Relaxed structures: SrTi2Nb2O6

One point defect at a time was put into SrTi2Nb2O6: O vacancy (4-fold site); Nb vacancy. The perfect cell has 33 atoms. Its lattice was held, and the atoms relaxed.

SrTi2Nb2O6 (P4/mmm), relaxed in r2SCAN:
{"group": "P4/mmm", "cell": {"a": 4.078, "c": 8.075}, "sites": [["Nb", "2e", 0, 0.5, 0.5], ["O", "1b", 0, 0, 0.5], ["O", "1c", 0.5, 0.5, 0], ["O", "4i", 0, 0.5, 0.2377], ["Sr", "1a", 0, 0, 0], ["Ti", "2h", 0.5, 0.5, 0.236]]}

SrTi2Nb2O6 (P4/mmm), relaxed in PBEsol:
{"group": "P4/mmm", "cell": {"a": 4.061, "c": 8.012}, "sites": [["Nb", "2e", 0, 0.5, 0.5], ["O", "1b", 0, 0, 0.5], ["O", "1c", 0.5, 0.5, 0], ["O", "4i", 0, 0.5, 0.2376], ["Sr", "1a", 0, 0, 0], ["Ti", "2h", 0.5, 0.5, 0.2367]]}

A neutral O vacancy (4-fold site) in SrTi2Nb2O6 (P4/mmm), 33-atom cell, relaxed in r2SCAN:
{"group": "Cmmm", "cell": {"a": 5.767, "b": 17.302, "c": 8.075}, "sites": [["Nb", "4f", 0.25, 0.25, 0.5], ["Nb", "8q", 0.2395, 0.0817, 0.5], ["O", "2b", 0, 0.5, 0], ["O", "4i", 0, 0.164, 0], ["O", "4j", 0, 0.3338, 0.5], ["O", "8m", 0.25, 0.25, 0.2374], ["O", "16r", 0.2479, 0.4171, 0.2395], ["Sr", "2a", 0, 0, 0], ["Sr", "4i", 0, 0.332, 0], ["Ti", "4l", 0, 0.5, 0.2348], ["Ti", "8n", 0, 0.1661, 0.2374]]}

A neutral O vacancy (4-fold site) in SrTi2Nb2O6 (P4/mmm), 33-atom cell, relaxed in PBEsol:
{"group": "Cmmm", "cell": {"a": 5.743, "b": 17.229, "c": 8.012}, "sites": [["Nb", "4f", 0.25, 0.25, 0.5], ["Nb", "8q", 0.2425, 0.0815, 0.5], ["O", "2b", 0, 0.5, 0], ["O", "4i", 0, 0.1655, 0], ["O", "4j", 0, 0.3338, 0.5], ["O", "8m", 0.25, 0.25, 0.2379], ["O", "16r", 0.2495, 0.417, 0.2391], ["Sr", "2a", 0, 0, 0], ["Sr", "4i", 0, 0.3319, 0], ["Ti", "4l", 0, 0.5, 0.2364], ["Ti", "8n", 0, 0.1659, 0.2378]]}

A neutral Nb vacancy in SrTi2Nb2O6 (P4/mmm), 33-atom cell, relaxed in r2SCAN:
{"group": "P2/m", "cell": {"a": 5.767, "b": 8.075, "c": 9.119, "beta": 108.43}, "sites": [["Nb", "1f", 0, 0.5, 0.5], ["Nb", "2n", 0.17, 0.5, 0.828], ["Nb", "2n", 0.3296, 0.5, 0.1741], ["O", "1a", 0, 0, 0], ["O", "1e", 0.5, 0.5, 0], ["O", "2k", 0, 0.2357, 0.5], ["O", "2l", 0.5, 0.2038, 0.5], ["O", "2m", 0.315, 0, 0.6872], ["O", "2n", 0.1766, 0.5, 0.3432], ["O", "4o", 0.1695, 0.2447, 0.8359], ["O", "4o", 0.3331, 0.238, 0.1729], ["Sr", "1d", 0.5, 0, 0], ["Sr", "2m", 0.1434, 0, 0.3191], ["Ti", "2i", 0, 0.2402, 0], ["Ti", "4o", 0.3439, 0.2278, 0.6563]]}

A neutral Nb vacancy in SrTi2Nb2O6 (P4/mmm), 33-atom cell, relaxed in PBEsol:
{"group": "P2/m", "cell": {"a": 5.743, "b": 8.012, "c": 9.081, "beta": 108.43}, "sites": [["Nb", "1f", 0, 0.5, 0.5], ["Nb", "2n", 0.1696, 0.5, 0.8289], ["Nb", "2n", 0.3312, 0.5, 0.1745], ["O", "1a", 0, 0, 0], ["O", "1e", 0.5, 0.5, 0], ["O", "2k", 0, 0.236, 0.5], ["O", "2l", 0.5, 0.2054, 0.5], ["O", "2m", 0.3152, 0, 0.6862], ["O", "2n", 0.1763, 0.5, 0.3424], ["O", "4o", 0.1695, 0.2435, 0.8355], ["O", "4o", 0.3327, 0.2379, 0.1722], ["Sr", "1d", 0.5, 0, 0], ["Sr", "2m", 0.1435, 0, 0.3193], ["Ti", "2i", 0, 0.2405, 0], ["Ti", "4o", 0.3432, 0.2288, 0.6564]]}
